Relaxed structures: Pbcn FeAl3Si2(001) on P42/mnm GeO2(100)

2 cells of FeAl3Si2(001) on 6 of GeO2(100), with [1-10] along [001]; the film is strained by +3.5% and +1.4% in the plane and −0.8% along its normal. The learned potential PET-MAD placed the film on the substrate, for up to three pairs of terminations. DFT then relaxed up to 6 Å on each side of the interface, with the rest of the substrate held and the rest of the film rigid, and the same atoms of each slab alone.

The interface (36 Al, 12 Fe, 48 Ge, 96 O and 24 Si atoms), relaxed in r2SCAN+rVV10:
216
Lattice="8.6258 0 0 0 8.7991 0 0 0 44.8" pbc="T T F"
O 2.874 1.603 6.778
O 5.75 1.603 6.778
O 8.625 1.603 6.778
O 2.874 6.002 6.778
O 5.75 6.002 6.778
O 8.625 6.002 6.778
Ge 1.437 2.125 7.751
Ge 4.312 2.125 7.751
Ge 7.187 2.125 7.751
Ge 1.437 6.524 7.751
Ge 4.312 6.524 7.751
Ge 7.187 6.524 7.751
O 0 3.203 8.521
O 2.876 3.203 8.521
O 5.751 3.203 8.521
O 0 7.603 8.521
O 2.876 7.603 8.521
O 5.751 7.603 8.521
O 1.438 0.923 9.135
O 4.313 0.923 9.135
O 7.188 0.923 9.135
O 1.438 5.323 9.135
O 4.313 5.323 9.135
O 7.188 5.323 9.135
Ge 0 0.002 9.949
Ge 2.875 0.002 9.949
Ge 5.751 0.002 9.949
Ge 0 4.402 9.949
Ge 2.875 4.402 9.949
Ge 5.751 4.402 9.949
O 1.438 3.545 10.793
O 4.313 3.545 10.793
O 7.189 3.545 10.793
O 1.438 7.944 10.793
O 4.313 7.944 10.793
O 7.189 7.944 10.793
O 0 1.345 11.301
O 2.875 1.345 11.301
O 5.751 1.345 11.301
O 0 5.744 11.301
O 2.875 5.744 11.301
O 5.751 5.744 11.301
Ge 1.438 2.2 12.152
Ge 4.313 2.2 12.152
Ge 7.188 2.2 12.152
Ge 1.438 6.599 12.152
Ge 4.313 6.599 12.152
Ge 7.188 6.599 12.152
O 0 3.055 13.008
O 2.875 3.055 13.008
O 5.751 3.055 13.008
O 0 7.455 13.008
O 2.875 7.455 13.008
O 5.751 7.455 13.008
O 1.438 0.856 13.496
O 4.313 0.856 13.496
O 7.188 0.856 13.496
O 1.438 5.255 13.496
O 4.313 5.255 13.496
O 7.188 5.255 13.496
Ge 0 0 14.352
Ge 2.875 0 14.352
Ge 5.751 0 14.352
Ge 0 4.4 14.352
Ge 2.875 4.4 14.352
Ge 5.751 4.4 14.352
O 1.438 3.544 15.207
O 4.313 3.544 15.207
O 7.188 3.544 15.207
O 1.438 7.943 15.207
O 4.313 7.943 15.207
O 7.188 7.943 15.207
O 0 1.344 15.696
O 2.875 1.344 15.696
O 5.751 1.344 15.696
O 0 5.744 15.696
O 2.875 5.744 15.696
O 5.751 5.744 15.696
Ge 1.438 2.2 16.552
Ge 4.313 2.2 16.552
Ge 7.188 2.2 16.552
Ge 1.438 6.599 16.552
Ge 4.313 6.599 16.552
Ge 7.188 6.599 16.552
O 0 3.055 17.407
O 2.875 3.055 17.407
O 5.751 3.055 17.407
O 0 7.455 17.407
O 2.875 7.455 17.407
O 5.751 7.455 17.407
O 1.438 0.856 17.896
O 4.313 0.856 17.896
O 7.188 0.856 17.896
O 1.438 5.255 17.896
O 4.313 5.255 17.896
O 7.188 5.255 17.896
Ge 0 0 18.751
Ge 2.875 0 18.751
Ge 5.751 0 18.751
Ge 0 4.4 18.751
Ge 2.875 4.4 18.751
Ge 5.751 4.4 18.751
O 1.44 3.516 19.608
O 7.186 3.53 19.605
O 4.326 3.553 19.604
O 1.444 7.915 19.609
O 4.305 7.939 19.615
O 7.174 7.943 19.589
O 0.014 1.255 20.142
O 2.877 1.303 20.094
O 5.786 1.349 20.131
O 2.86 5.691 20.108
O 8.62 5.699 20.089
O 5.743 5.768 20.083
Ge 4.315 2.238 20.909
Ge 1.399 6.596 20.94
Ge 4.3 6.58 20.92
Ge 7.19 6.652 20.9
Ge 1.461 2.212 20.989
Ge 7.226 2.197 20.961
O 5.707 7.548 21.789
O 8.621 2.914 21.867
O 2.921 2.958 21.867
O 5.796 3.111 21.853
O 2.863 7.261 21.925
O 8.606 7.355 21.858
O 4.444 1.018 22.299
O 7.064 5.451 22.3
O 4.39 5.355 22.397
O 1.367 5.315 22.519
O 7.117 0.895 22.618
O 1.505 0.952 22.576
Ge 5.822 4.364 23.149
Ge 5.651 8.688 23.181
Ge 2.906 5.961 23.411
Ge 3.079 1.375 23.472
Ge 8.454 5.793 23.453
Ge 8.613 1.451 23.607
O 3.98 8.521 24.132
O 7.406 4.173 24.165
O 4.738 4.109 24.599
O 6.406 7.939 24.682
O 0.301 0.098 24.843
O 1.655 3.709 25.072
Al 3.394 3.034 25.288
Al 8.441 3.235 25.283
Al 8.1 7.397 25.314
Al 3.332 7.524 25.461
Al 4.825 5.108 26.515
Al 0.46 0.766 26.594
Al 5.935 8.36 26.552
Si 6.017 2.116 26.924
Al 1.688 4.146 26.85
Si 1.569 6.656 26.868
Si 2.958 0.914 27.047
Si 7.262 5.283 27.037
Fe 3.853 3.063 27.677
Fe 8.158 3.054 27.659
Fe 3.87 7.452 27.704
Fe 8.122 7.459 27.709
Si 7.412 0.829 28.565
Si 1.648 2.302 28.606
Si 3.132 5.275 28.624
Si 5.963 6.723 28.61
Al 4.783 0.811 28.817
Al 5.934 3.968 28.765
Al 1.631 8.339 28.796
Al 0.483 5.26 28.866
Al 3.777 3.022 30.04
Al 8.069 2.979 30.03
Al 8.058 7.421 30.047
Al 3.795 7.401 30.052
Al 7.107 0.789 31.287
Al 1.613 1.99 31.297
Al 2.795 5.188 31.287
Al 5.926 6.389 31.297
Si 4.483 0.782 31.482
Si 5.913 3.732 31.495
Si 0.17 5.181 31.482
Si 1.6 8.131 31.495
Fe 3.732 2.95 32.359
Fe 8.048 2.95 32.361
Fe 3.735 7.35 32.361
Fe 8.045 7.349 32.359
Si 0.171 0.782 33.244
Si 1.601 3.733 33.227
Si 4.484 5.181 33.244
Si 5.914 8.133 33.227
Al 2.791 0.788 33.431
Al 5.929 1.985 33.426
Al 7.104 5.188 33.431
Al 1.616 6.385 33.426
Al 3.784 2.995 34.68
Al 8.094 3.01 34.682
Al 3.781 7.41 34.682
Al 8.097 7.394 34.68
Al 0.45 0.813 35.911
Al 1.64 4.041 35.928
Al 4.763 5.213 35.911
Al 5.953 8.441 35.928
Si 3.095 0.838 36.086
Si 5.97 2.302 36.117
Si 7.408 5.238 36.086
Si 1.657 6.702 36.117
Fe 3.832 3.1 36.984
Fe 8.186 3.061 36.986
Fe 3.873 7.46 36.986
Fe 8.145 7.499 36.984
Si 1.707 2.226 37.72
Si 6.02 6.626 37.72
Si 7.328 0.9 37.751
Si 3.015 5.3 37.751
Al 4.731 0.897 38.005
Al 6.027 4.019 37.986
Al 0.419 5.296 38.005
Al 1.714 8.419 37.986

The strained slab of Pbcn FeAl3Si2(001) alone (36 Al, 12 Fe and 24 Si atoms), relaxed in r2SCAN+rVV10:
72
Lattice="8.6258 0 0 0 8.7991 0 0 0 25.92" pbc="T T F"
Al 4.404 3.072 6.629
Al 7.32 3.472 6.639
Al 0.095 7.473 6.628
Al 3.016 7.864 6.638
Al 0.396 1.103 7.824
Al 4.708 5.501 7.822
Si 3.035 1.173 8.004
Al 1.728 4.103 7.981
Si 7.348 5.576 8.005
Al 6.042 8.503 7.981
Si 6.018 2.222 8.388
Si 1.707 6.622 8.389
Fe 8.15 3.178 8.973
Fe 3.839 7.577 8.975
Fe 3.856 3.16 9.057
Fe 8.171 7.561 9.057
Si 7.483 0.906 9.907
Si 1.664 2.378 9.875
Si 3.171 5.306 9.907
Si 5.978 6.777 9.876
Al 5.971 4.207 10.032
Al 1.66 8.607 10.033
Al 4.625 0.893 10.068
Al 0.313 5.292 10.068
Al 3.808 3.099 11.345
Al 8.065 3.089 11.317
Al 3.752 7.489 11.317
Al 8.122 7.498 11.345
Al 7.085 0.879 12.577
Al 1.591 2.08 12.586
Al 2.772 5.278 12.577
Al 5.904 6.479 12.586
Si 4.46 0.872 12.772
Si 5.891 3.822 12.784
Si 0.147 5.271 12.772
Si 1.578 8.221 12.784
Fe 3.71 3.04 13.649
Fe 8.023 7.439 13.649
Fe 8.026 3.04 13.65
Fe 3.713 7.439 13.65
Si 0.149 0.872 14.533
Si 1.579 3.823 14.517
Si 4.462 5.271 14.533
Si 5.891 8.223 14.517
Al 2.768 0.878 14.721
Al 5.906 2.075 14.715
Al 7.081 5.278 14.721
Al 1.593 6.475 14.715
Al 3.762 3.085 15.97
Al 8.072 3.1 15.972
Al 3.759 7.499 15.972
Al 8.075 7.484 15.97
Al 0.428 0.903 17.2
Al 1.618 4.131 17.217
Al 4.741 5.303 17.2
Al 5.931 8.53 17.217
Si 3.073 0.928 17.376
Si 5.947 2.392 17.406
Si 7.386 5.328 17.376
Si 1.634 6.792 17.406
Fe 3.81 3.19 18.273
Fe 8.164 3.151 18.276
Fe 3.851 7.55 18.276
Fe 8.123 7.589 18.273
Si 7.306 0.99 19.041
Si 1.685 2.316 19.01
Si 2.993 5.39 19.041
Si 5.997 6.715 19.01
Al 4.709 0.987 19.295
Al 6.005 4.109 19.276
Al 0.396 5.386 19.295
Al 1.692 8.509 19.276

The interface (36 Al, 12 Fe, 48 Ge, 96 O and 24 Si atoms), relaxed in r2SCAN+rVV10:
216
Lattice="8.6258 0 0 0 8.7991 0 0 0 46.08" pbc="T T F"
O 2.874 1.603 6.904
O 5.75 1.603 6.904
O 8.625 1.603 6.904
O 2.874 6.002 6.904
O 5.75 6.002 6.904
O 8.625 6.002 6.904
Ge 1.437 2.125 7.877
Ge 4.312 2.125 7.877
Ge 7.187 2.125 7.877
Ge 1.437 6.524 7.877
Ge 4.312 6.524 7.877
Ge 7.187 6.524 7.877
O 0 3.203 8.647
O 2.876 3.203 8.647
O 5.751 3.203 8.647
O 0 7.603 8.647
O 2.876 7.603 8.647
O 5.751 7.603 8.647
O 1.438 0.923 9.261
O 4.313 0.923 9.261
O 7.188 0.923 9.261
O 1.438 5.323 9.261
O 4.313 5.323 9.261
O 7.188 5.323 9.261
Ge 0 0.002 10.075
Ge 2.875 0.002 10.075
Ge 5.751 0.002 10.075
Ge 0 4.402 10.075
Ge 2.875 4.402 10.075
Ge 5.751 4.402 10.075
O 1.438 3.545 10.919
O 4.313 3.545 10.919
O 7.189 3.545 10.919
O 1.438 7.944 10.919
O 4.313 7.944 10.919
O 7.189 7.944 10.919
O 0 1.345 11.427
O 2.875 1.345 11.427
O 5.751 1.345 11.427
O 0 5.744 11.427
O 2.875 5.744 11.427
O 5.751 5.744 11.427
Ge 1.438 2.2 12.278
Ge 4.313 2.2 12.278
Ge 7.188 2.2 12.278
Ge 1.438 6.599 12.278
Ge 4.313 6.599 12.278
Ge 7.188 6.599 12.278
O 0 3.055 13.134
O 2.875 3.055 13.134
O 5.751 3.055 13.134
O 0 7.455 13.134
O 2.875 7.455 13.134
O 5.751 7.455 13.134
O 1.438 0.856 13.622
O 4.313 0.856 13.622
O 7.188 0.856 13.622
O 1.438 5.255 13.622
O 4.313 5.255 13.622
O 7.188 5.255 13.622
Ge 0 0 14.478
Ge 2.875 0 14.478
Ge 5.751 0 14.478
Ge 0 4.4 14.478
Ge 2.875 4.4 14.478
Ge 5.751 4.4 14.478
O 1.438 3.544 15.333
O 4.313 3.544 15.333
O 7.188 3.544 15.333
O 1.438 7.943 15.333
O 4.313 7.943 15.333
O 7.188 7.943 15.333
O 0 1.344 15.822
O 2.875 1.344 15.822
O 5.751 1.344 15.822
O 0 5.744 15.822
O 2.875 5.744 15.822
O 5.751 5.744 15.822
Ge 1.438 2.2 16.677
Ge 4.313 2.2 16.677
Ge 7.188 2.2 16.677
Ge 1.438 6.599 16.677
Ge 4.313 6.599 16.677
Ge 7.188 6.599 16.677
O 0 3.055 17.533
O 2.875 3.055 17.533
O 5.751 3.055 17.533
O 0 7.455 17.533
O 2.875 7.455 17.533
O 5.751 7.455 17.533
O 1.438 0.856 18.021
O 4.313 0.856 18.021
O 7.188 0.856 18.021
O 1.438 5.255 18.021
O 4.313 5.255 18.021
O 7.188 5.255 18.021
Ge 0 0 18.877
Ge 2.875 0 18.877
Ge 5.751 0 18.877
Ge 0 4.4 18.877
Ge 2.875 4.4 18.877
Ge 5.751 4.4 18.877
O 1.433 3.521 19.71
O 4.321 3.545 19.735
O 7.172 3.543 19.725
O 4.316 7.921 19.727
O 7.194 7.925 19.721
O 1.441 7.956 19.727
O 2.926 1.336 20.209
O 8.563 1.346 20.201
O 5.734 1.317 20.273
O 0.041 5.715 20.264
O 2.851 5.721 20.265
O 5.753 5.712 20.27
Ge 1.428 2.148 20.982
Ge 4.33 2.205 21.126
Ge 7.132 2.224 21.097
Ge 4.296 6.586 21.078
Ge 7.236 6.585 21.072
Ge 1.45 6.687 21.116
O 2.871 3.092 21.84
O 8.581 3.089 21.856
O 5.793 7.446 21.878
O 0.008 7.508 21.935
O 2.899 7.503 21.941
O 5.725 3.109 22.011
O 1.462 0.995 22.327
O 7.144 0.937 22.537
O 4.22 5.314 22.534
O 7.235 5.359 22.539
O 4.353 0.936 22.639
O 1.431 5.401 22.606
Ge 8.593 4.349 23.122
Ge 2.82 4.278 23.166
Ge 5.782 8.7 23.168
Ge 0.159 0.186 23.337
Ge 2.922 8.727 23.535
Ge 5.608 4.535 23.553
O 1.405 3.49 23.981
O 4.479 7.722 24.061
O 3.894 3.677 24.455
O 7.745 3.672 24.604
O 6.794 7.991 24.564
Al 5.421 6.984 25.378
Al 0.653 2.976 25.486
O 0.821 8.025 25.983
Al 6.772 4.456 26.151
Al 7.692 8.228 26.211
Al 3.697 3.612 26.324
Al 2.099 0.433 26.453
Si 4.703 0.639 26.92
Si 3.48 6.195 26.941
Si 7.713 1.774 27.041
Si 0.509 5.053 27.072
Fe 1.351 2.741 27.637
Fe 5.674 2.753 27.64
Fe 5.66 7.213 27.642
Fe 1.408 7.099 27.73
Si 5.031 4.932 28.401
Si 3.463 2.058 28.503
Si 7.753 6.501 28.483
Si 0.642 0.546 28.616
Al 7.711 3.759 28.725
Al 3.426 8.111 28.683
Al 6.543 0.426 28.75
Al 2.367 4.85 28.764
Al 5.553 2.69 29.945
Al 1.251 2.693 29.967
Al 5.547 7.033 29.956
Al 1.26 7.056 29.978
Al 0.283 0.477 31.202
Al 3.415 1.678 31.211
Al 4.596 4.877 31.202
Al 7.728 6.078 31.211
Si 6.284 0.47 31.396
Si 7.715 3.42 31.409
Si 1.971 4.87 31.396
Si 3.402 7.82 31.409
Fe 1.224 2.638 32.275
Fe 5.534 2.638 32.274
Fe 1.221 7.038 32.274
Fe 5.537 7.038 32.275
Si 3.402 3.421 33.141
Si 7.715 7.821 33.141
Si 1.972 0.47 33.158
Si 6.285 4.87 33.158
Al 4.592 0.477 33.345
Al 7.73 1.674 33.34
Al 0.279 4.876 33.345
Al 3.417 6.073 33.34
Al 1.284 2.688 34.578
Al 5.597 2.696 34.613
Al 1.284 7.096 34.613
Al 5.597 7.088 34.578
Al 2.234 0.541 35.883
Al 3.434 3.738 35.856
Al 6.547 4.94 35.883
Al 7.747 8.138 35.856
Si 4.902 0.524 36.02
Si 0.59 4.924 36.02
Si 7.801 1.996 36.064
Si 3.488 6.396 36.064
Fe 1.342 2.788 36.856
Fe 5.645 2.781 36.928
Fe 1.332 7.181 36.928
Fe 5.654 7.187 36.856
Si 3.58 1.931 37.698
Si 7.893 6.331 37.698
Si 0.506 0.502 37.774
Si 4.819 4.901 37.774
Al 6.521 0.621 37.98
Al 7.79 3.692 37.964
Al 2.208 5.021 37.98
Al 3.477 8.091 37.964
Al 1.514 2.438 39.218
Al 5.827 6.838 39.218

The strained slab of Pbcn FeAl3Si2(001) alone (36 Al, 12 Fe and 24 Si atoms), relaxed in r2SCAN+rVV10:
72
Lattice="8.6258 0 0 0 8.7991 0 0 0 28" pbc="T T F"
Al 0.881 2.971 7.067
Al 6.975 3.807 7.471
Al 5.588 5.889 7.517
Al 2.176 0.474 8.331
Al 3.56 3.594 8.338
Al 7.817 7.994 8.401
Si 7.812 1.73 8.568
Si 4.757 0.548 8.655
Si 0.47 5.001 8.657
Si 3.418 6.295 8.689
Fe 5.651 2.627 9.366
Fe 1.356 2.682 9.434
Fe 1.331 7.077 9.401
Fe 5.59 7.223 9.425
Si 5.056 4.896 10.123
Si 0.594 0.454 10.326
Si 3.434 1.936 10.279
Al 7.712 3.639 10.335
Si 7.684 6.284 10.252
Al 6.558 0.467 10.474
Al 2.277 4.819 10.474
Al 3.405 8.088 10.498
Al 1.206 2.648 11.708
Al 5.555 2.661 11.676
Al 1.223 7.011 11.693
Al 5.534 7.021 11.705
Al 0.25 0.41 12.942
Al 4.563 4.809 12.942
Al 3.382 1.611 12.952
Al 7.695 6.01 12.952
Si 6.251 0.403 13.137
Si 7.682 3.353 13.149
Si 1.938 4.803 13.137
Si 3.369 7.753 13.149
Fe 1.191 2.571 14.015
Fe 5.501 2.571 14.014
Fe 1.188 6.971 14.014
Fe 5.504 6.971 14.015
Si 1.939 0.403 14.898
Si 3.369 3.354 14.882
Si 6.252 4.803 14.898
Si 7.682 7.754 14.882
Al 4.559 0.409 15.086
Al 7.697 1.607 15.081
Al 0.246 4.809 15.086
Al 3.384 6.006 15.081
Al 1.251 2.621 16.319
Al 5.564 7.021 16.319
Al 5.564 2.629 16.354
Al 1.251 7.029 16.354
Al 2.201 0.473 17.623
Al 3.401 3.671 17.596
Al 6.514 4.873 17.623
Al 7.714 8.071 17.596
Si 4.869 0.457 17.76
Si 7.768 1.929 17.805
Si 0.556 4.857 17.76
Si 3.455 6.329 17.805
Fe 1.309 2.721 18.597
Fe 5.621 7.12 18.597
Fe 5.612 2.714 18.668
Fe 1.299 7.114 18.668
Si 3.547 1.864 19.438
Si 7.86 6.264 19.438
Si 0.473 0.434 19.514
Si 4.786 4.834 19.514
Al 6.488 0.554 19.72
Al 7.756 3.624 19.704
Al 2.175 4.954 19.72
Al 3.444 8.024 19.704
Al 1.481 2.371 20.959
Al 5.794 6.771 20.959

The interface (36 Al, 12 Fe, 48 Ge, 96 O and 24 Si atoms), relaxed in r2SCAN+rVV10:
216
Lattice="8.6258 0 0 0 8.7991 0 0 0 44.8" pbc="T T F"
O 2.874 1.603 6.512
O 5.75 1.603 6.512
O 8.625 1.603 6.512
O 2.874 6.002 6.512
O 5.75 6.002 6.512
O 8.625 6.002 6.512
Ge 1.437 2.125 7.484
Ge 4.312 2.125 7.484
Ge 7.187 2.125 7.484
Ge 1.437 6.524 7.484
Ge 4.312 6.524 7.484
Ge 7.187 6.524 7.484
O 0 3.203 8.255
O 2.876 3.203 8.255
O 5.751 3.203 8.255
O 0 7.603 8.255
O 2.876 7.603 8.255
O 5.751 7.603 8.255
O 1.438 0.923 8.869
O 4.313 0.923 8.869
O 7.188 0.923 8.869
O 1.438 5.323 8.869
O 4.313 5.323 8.869
O 7.188 5.323 8.869
Ge 0 0.002 9.683
Ge 2.875 0.002 9.683
Ge 5.751 0.002 9.683
Ge 0 4.402 9.683
Ge 2.875 4.402 9.683
Ge 5.751 4.402 9.683
O 1.438 3.545 10.527
O 4.313 3.545 10.527
O 7.189 3.545 10.527
O 1.438 7.944 10.527
O 4.313 7.944 10.527
O 7.189 7.944 10.527
O 0 1.345 11.035
O 2.875 1.345 11.035
O 5.751 1.345 11.035
O 0 5.744 11.035
O 2.875 5.744 11.035
O 5.751 5.744 11.035
Ge 1.438 2.2 11.886
Ge 4.313 2.2 11.886
Ge 7.188 2.2 11.886
Ge 1.438 6.599 11.886
Ge 4.313 6.599 11.886
Ge 7.188 6.599 11.886
O 0 3.055 12.741
O 2.875 3.055 12.741
O 5.751 3.055 12.741
O 0 7.455 12.741
O 2.875 7.455 12.741
O 5.751 7.455 12.741
O 1.438 0.856 13.23
O 4.313 0.856 13.23
O 7.188 0.856 13.23
O 1.438 5.255 13.23
O 4.313 5.255 13.23
O 7.188 5.255 13.23
Ge 0 0 14.086
Ge 2.875 0 14.086
Ge 5.751 0 14.086
Ge 0 4.4 14.086
Ge 2.875 4.4 14.086
Ge 5.751 4.4 14.086
O 1.438 3.544 14.941
O 4.313 3.544 14.941
O 7.188 3.544 14.941
O 1.438 7.943 14.941
O 4.313 7.943 14.941
O 7.188 7.943 14.941
O 0 1.344 15.43
O 2.875 1.344 15.43
O 5.751 1.344 15.43
O 0 5.744 15.43
O 2.875 5.744 15.43
O 5.751 5.744 15.43
Ge 1.438 2.2 16.285
Ge 4.313 2.2 16.285
Ge 7.188 2.2 16.285
Ge 1.438 6.599 16.285
Ge 4.313 6.599 16.285
Ge 7.188 6.599 16.285
O 0 3.055 17.141
O 2.875 3.055 17.141
O 5.751 3.055 17.141
O 0 7.455 17.141
O 2.875 7.455 17.141
O 5.751 7.455 17.141
O 1.438 0.856 17.63
O 4.313 0.856 17.63
O 7.188 0.856 17.63
O 1.438 5.255 17.63
O 4.313 5.255 17.63
O 7.188 5.255 17.63
Ge 0 0 18.485
Ge 2.875 0 18.485
Ge 5.751 0 18.485
Ge 0 4.4 18.485
Ge 2.875 4.4 18.485
Ge 5.751 4.4 18.485
O 4.303 3.538 19.346
O 7.194 3.538 19.31
O 7.189 7.939 19.326
O 1.441 3.547 19.357
O 1.44 7.938 19.358
O 4.31 7.943 19.354
O 0.028 1.339 19.841
O 5.738 1.327 19.823
O 2.869 1.343 19.899
O 0.012 5.724 19.86
O 2.872 5.715 19.9
O 5.733 5.726 19.865
Ge 7.196 2.176 20.593
Ge 7.189 6.583 20.618
Ge 4.296 2.212 20.709
Ge 1.454 2.253 20.729
Ge 4.275 6.646 20.734
Ge 1.465 6.601 20.762
O 5.795 3.102 21.41
O 8.569 3.106 21.498
O 5.803 7.486 21.511
O 8.582 7.484 21.503
O 2.874 7.49 21.626
O 2.877 3.103 21.654
O 7.202 0.959 22.039
O 1.372 0.999 22.144
O 4.416 0.953 22.12
O 4.367 5.361 22.14
O 7.181 5.376 22.125
O 1.324 5.301 22.192
Ge 5.752 4.335 22.7
Ge 0.024 8.755 22.765
Ge 5.791 8.763 22.79
Ge 8.547 4.307 22.857
Ge 2.922 4.493 23.118
Ge 2.87 0.259 23.203
O 4.62 3.435 23.763
O 1.272 7.918 23.759
O 7.032 3.775 23.894
O 4.643 7.877 23.86
O 0.935 3.378 24
O 7.263 8.439 23.96
Al 5.648 3.216 25.25
Al 1.594 7.702 25.536
Al 7.303 0.503 25.617
Si 3.001 1.188 25.598
Al 3.039 5.223 25.586
Si 4.406 7.785 25.599
Si 0.678 3.342 25.686
Si 7.327 6.162 26.039
Fe 0.872 1.239 26.619
Fe 5.123 1.186 26.569
Fe 0.814 5.556 26.629
Fe 5.174 5.713 26.63
Si 4.39 3.486 27.423
Si 0.001 7.865 27.439
Si 7.272 2.077 27.51
Al 5.993 7.871 27.59
Si 2.94 6.492 27.685
Al 2.924 0.18 27.841
Al 1.955 3.476 27.779
Al 7.231 4.472 27.767
Al 0.737 1.335 28.922
Al 5.111 1.308 28.901
Al 0.739 5.653 28.934
Al 5.096 5.669 28.936
Al 7.184 2.294 30.219
Al 4.109 3.517 30.176
Al 2.874 6.674 30.237
Al 8.392 7.92 30.169
Si 2.879 0.569 30.4
Si 1.449 3.518 30.388
Si 7.192 4.968 30.4
Si 5.762 7.918 30.388
Fe 0.698 1.351 31.265
Fe 5.014 1.35 31.266
Fe 0.701 5.75 31.266
Fe 5.011 5.75 31.265
Si 7.193 0.567 32.133
Si 5.763 3.519 32.149
Si 2.88 4.967 32.133
Si 1.45 7.918 32.149
Al 2.895 2.315 32.332
Al 8.383 3.512 32.337
Al 7.208 6.715 32.332
Al 4.069 7.912 32.337
Al 0.726 1.309 33.589
Al 5.095 1.302 33.581
Al 0.782 5.702 33.581
Al 5.039 5.709 33.589
Al 7.248 0.145 34.839
Al 6.002 3.525 34.806
Al 2.936 4.544 34.839
Al 1.69 7.925 34.806
Si 0.136 3.487 34.988
Si 4.449 7.886 34.988
Si 2.953 1.945 35.052
Si 7.266 6.345 35.052
Fe 0.82 1.182 35.923
Fe 5.158 1.195 35.902
Fe 0.845 5.594 35.902
Fe 5.133 5.582 35.923
Si 7.32 2.105 36.459
Si 3.007 6.504 36.459
Si 4.357 3.289 36.808
Si 0.044 7.688 36.808
Al 3.003 0.267 36.983
Al 1.692 3.292 37.039
Al 7.316 4.666 36.983
Al 6.005 7.692 37.039
Al 0.068 1.001 38.291
Al 5.756 1.369 38.294
Al 4.381 5.401 38.291
Al 1.444 5.769 38.294

The strained slab of Pbcn FeAl3Si2(001) alone (36 Al, 12 Fe and 24 Si atoms), relaxed in r2SCAN+rVV10:
72
Lattice="8.6258 0 0 0 8.7991 0 0 0 25.92" pbc="T T F"
Al 7.298 0.37 6.625
Al 5.959 3.423 6.606
Al 2.985 4.77 6.625
Al 1.646 7.822 6.606
Si 2.99 2.114 6.912
Si 8.59 3.421 6.889
Si 7.303 6.514 6.912
Si 4.277 7.82 6.889
Fe 5.094 1.238 7.651
Fe 0.821 1.282 7.651
Fe 0.781 5.637 7.651
Fe 5.134 5.681 7.651
Si 7.234 2.029 8.531
Si 4.368 3.497 8.549
Si 2.921 6.428 8.531
Si 0.055 7.897 8.549
Al 2.906 0.306 8.691
Al 1.712 3.516 8.709
Al 7.219 4.705 8.691
Al 6.025 7.916 8.709
Al 0.745 1.334 9.95
Al 5.04 1.319 9.95
Al 0.727 5.718 9.95
Al 5.058 5.734 9.95
Al 7.181 2.325 11.2
Al 4.083 3.548 11.189
Al 2.868 6.724 11.2
Al 8.396 7.947 11.189
Si 2.875 0.591 11.4
Si 1.445 3.54 11.388
Si 7.188 4.99 11.4
Si 5.758 7.94 11.388
Fe 0.695 1.373 12.265
Fe 5.01 1.372 12.266
Fe 0.698 5.772 12.266
Fe 5.007 5.772 12.265
Si 7.189 0.589 13.133
Si 5.759 3.541 13.149
Si 2.876 4.989 13.133
Si 1.446 7.94 13.149
Al 2.891 2.337 13.332
Al 8.379 3.534 13.337
Al 7.204 6.737 13.332
Al 4.066 7.934 13.337
Al 0.722 1.331 14.589
Al 5.091 1.324 14.58
Al 0.778 5.723 14.58
Al 5.035 5.731 14.589
Al 7.245 0.167 15.839
Al 5.998 3.547 15.806
Al 2.932 4.566 15.839
Al 1.686 7.947 15.806
Si 0.132 3.509 15.988
Si 4.445 7.909 15.988
Si 2.949 1.967 16.052
Si 7.262 6.367 16.052
Fe 0.817 1.204 16.923
Fe 5.154 1.217 16.902
Fe 0.841 5.616 16.902
Fe 5.129 5.604 16.923
Si 7.316 2.127 17.459
Si 3.003 6.526 17.459
Si 4.353 3.311 17.808
Si 0.041 7.71 17.808
Al 2.999 0.289 17.983
Al 1.688 3.314 18.039
Al 7.312 4.688 17.983
Al 6.001 7.714 18.039
Al 0.065 1.023 19.29
Al 5.753 1.391 19.293
Al 4.377 5.423 19.29
Al 1.44 5.791 19.293
